Relaxed surfaces of HgSiSF6 (P-1)

Miller indices refer to the conventional cell with roughly a = 5.3 Å, b = 5.3 Å, c = 9.3 Å, alpha = 75.5°, beta = 75.3°, gamma = 88.0°. A slab's termination, or an adsorbate's site, needn't be the most stable one. Unless it was free, the lattice is the bulk crystal's, which may come from another functional.

A (100) slab (36 F, 6 Hg, 6 S and 6 Si atoms), relaxed in r2SCAN with the first 30 atoms held:
54
Lattice="5.2767 0 0 -2.3326 9.0609 0 0 0 31.0168" pbc="T T F"
F 2.809 0.19 11.465
F 2.728 8.47 11.655
F -0.386 6.664 12.239
Si 4.131 0.738 12.366
F 3.072 5.194 12.639
F 0.083 4.367 12.83
F 3.226 1.993 13.018
F 0.237 1.166 13.208
Si -0.822 5.622 13.482
F 1.362 8.756 13.608
F -1.752 6.951 14.193
F 0.5 6.17 14.383
F 3.969 4.659 14.777
Hg -0.8 8.794 14.826
S 2.505 1.958 15.383
S 0.986 3.051 15.634
F 4.799 0.351 16.24
Hg 1.959 5.276 16.191
F 0.659 7.9 16.634
F 2.91 7.119 16.824
F -0.203 5.314 17.409
Si 1.98 8.449 17.535
F 3.255 3.844 17.808
F 0.265 3.017 17.999
F 3.408 0.642 18.187
F -1.913 8.876 18.378
Si -0.639 4.271 18.651
F 1.544 7.406 18.777
F 3.708 5.6 19.362
F 0.682 4.819 19.552
F -1.4 7.396 6.897
F 2.047 7.006 8.396
Si -1.789 7.769 8.375
F -0.291 8.677 8.544
F 0.514 4.913 8.614
F 5.1 0.137 8.704
F -1.25 6.86 9.603
Hg 1.764 1.446 9.681
S 0.697 4.608 10.19
S 2.396 3.583 10.321
F 4.613 1.68 11.053
Hg 1.717 6.644 11.13
Hg -0.558 7.426 19.887
F 4.155 3.329 19.964
S 1.096 1.426 20.695
S 2.794 0.401 20.827
Hg 1.727 3.563 21.335
F 2.409 7.21 21.413
F 3.668 4.872 22.313
F 2.977 0.096 22.403
F 1.45 5.393 22.473
Si 2.948 6.302 22.641
F -0.888 7.065 22.621
F 2.559 6.674 24.12

A (101) slab (36 F, 6 Hg, 6 S and 6 Si atoms), relaxed in r2SCAN with the first 28 atoms held:
54
Lattice="5.2767 0 0 -2.1501 9.2829 0 0 0 30.7083" pbc="T T F"
F 0.399 0.076 11.785
Si -0.822 7.859 11.935
F -0.66 3.26 12.116
F 0.083 6.454 12.092
F 0.5 8.816 12.378
F 2.809 2.224 13.285
F -1.308 7.78 13.547
F 3.226 4.586 13.57
Si 4.131 3.181 13.728
F -0.216 1.681 13.877
F 0.237 4.006 14.189
Hg 1.959 9.08 14.378
S 0.986 6.922 15.154
F 3.695 3.007 15.34
F 1.947 0.507 15.368
S 2.505 5.875 15.555
Hg 1.533 3.716 16.331
F -2.022 8.791 16.519
F 0.581 1.833 16.831
Si 1.511 0.333 16.981
F 0.265 8.211 17.138
F -0.478 5.017 17.162
F 2.832 1.29 17.424
F 2.992 3.981 18.33
F 1.025 0.254 18.593
F 3.408 6.343 18.616
Si -0.964 4.938 18.773
F -0.034 3.438 18.923
F 4.725 1.415 6.985
F -1.315 8.569 7.884
Si 0.026 0.626 8.217
F 1.693 8.853 8.226
F 1.381 1.52 8.462
Hg 1.492 7.016 9.28
S 0.98 4.721 9.352
F 3.49 3.466 9.608
F 4.733 1.094 9.665
F -0.352 8.121 10.315
S 2.353 4.03 10.602
Hg 1.337 1.929 11.279
F 3.079 7.076 11.381
F 0.412 5.721 19.327
Hg 4.305 1.585 19.429
S 1.138 8.767 20.106
F 3.843 4.676 20.393
F 0.908 2.42 21.044
F 2.152 0.048 21.1
Hg 2 5.781 21.429
S 2.512 8.076 21.356
F 4.26 1.994 22.246
Si 0.339 2.888 22.491
F 1.799 3.944 22.482
F -0.47 4.228 22.824
F 0.917 2.099 23.724

A (1-10) slab (36 F, 6 Hg, 6 S and 6 Si atoms), relaxed in r2SCAN with the first 18 atoms held:
54
Lattice="7.6387 0 0 3.269 8.7666 0 0 0 24.9349" pbc="T T F"
F 6.167 2.483 10.761
F 4.917 5.507 10.977
F 5.049 0.412 11.267
F 3.887 7.643 11.435
S 8.67 3.821 11.483
F 3.984 2.505 11.708
Si 5.344 6.885 11.835
Hg 9.101 7.235 11.827
Hg 1.71 1.527 12.178
Si 5.467 1.878 12.17
F 6.827 6.258 12.297
S 2.141 4.941 12.522
F 6.924 1.119 12.569
F 5.762 8.35 12.738
F 5.895 3.256 13.027
F 4.644 6.279 13.244
F 4.754 1.182 13.522
F 9.828 7.578 14.174
F 2.675 2.189 6.754
F 8.69 8.424 6.819
F 8.304 6.124 6.96
F 1.388 0.231 7.357
F 2.935 6.583 7.611
S 4.9 3.874 7.752
Si 9.126 7.235 7.81
F 8.181 2.452 7.862
Si 2.032 1.732 8.188
Hg 5.436 7.251 8.203
F 3.437 0.729 8.487
Hg 5.806 1.76 8.477
S 6.138 5.032 8.701
F 9.864 8.516 8.795
F 2.688 3.017 8.993
F 8.376 6.812 9.182
F 1.374 1.088 9.6
F 6.072 7.591 10.491
F 9.062 5.103 13.978
F 2.137 2.632 14.375
F 0.976 0.603 14.677
F 7.642 7.65 14.811
Hg 4.96 2.486 15.372
F 7.544 2.651 15.365
Hg 5.229 7.642 15.509
Si 9.095 7.586 15.634
Si 1.382 1.982 15.78
F 2.905 1.111 16.002
F 5.675 0.323 16.209
S 5.949 5.475 16.313
F 2.935 7.344 16.348
S 4.222 4.49 16.403
F 8.494 6.428 16.566
F 1.887 3.241 16.68
F 0.769 1.095 17.006
F 6.243 5.819 17.852

A (011) slab (36 F, 6 Hg, 6 S and 6 Si atoms), relaxed in r2SCAN with the first 22 atoms held:
54
Lattice="5.346 0 0 2.1885 9.2724 0 0 0 28.4618" pbc="T T F"
F 5.009 0.541 11.311
F 5.824 7.337 11.42
F 1.89 0.218 12.056
F 2.706 7.013 12.165
F 0.83 2.362 12.392
Si 6.602 6.198 12.398
F 5.123 5.452 12.708
S 3.904 2.635 13.331
Hg 3.914 0.15 13.504
F 2.01 5.163 13.477
F 6.282 7.277 13.765
F 3.801 7.832 14.697
F 0.539 0.674 14.984
Hg 3.98 5.686 14.958
S 3.99 3.201 15.131
F 2.771 0.385 15.754
F 1.719 3.474 16.07
Si 3.481 8.911 16.064
F 2.031 8.096 16.297
F 6.004 5.619 16.406
F 4.259 7.772 17.042
F 2.886 5.295 17.151
F 7.308 8.319 6.175
F 3.41 0.518 6.817
F 3.087 4.644 6.967
F 4.896 7.578 7.293
Si 6.294 8.334 7.386
F 1.704 7.083 8.168
Hg 3.586 2.054 8.616
S 2.892 4.368 8.557
F 6.522 9.209 8.8
S 4.459 5.1 9.493
F 1.508 0.23 9.732
F 5.737 2.332 9.932
Hg 3.735 7.314 10.045
F 2.588 2.112 10.808
Si 1.113 1.342 11.095
F 1.549 5.226 11.087
F 1 0.611 17.375
Si 1.436 4.494 17.367
F 5.306 3.724 17.654
Hg 6.348 7.795 18.417
F 2.158 3.505 18.53
F 6.387 5.607 18.73
S 3.435 0.737 18.968
F 3.561 5.9 19.661
Hg 4.309 3.782 19.846
S 5.003 1.468 19.905
F 3.033 8.026 20.294
Si 3.79 6.775 21.076
F 5.187 7.531 21.169
F 4.808 1.192 21.494
F 4.485 5.319 21.645
F 2.775 6.79 22.287
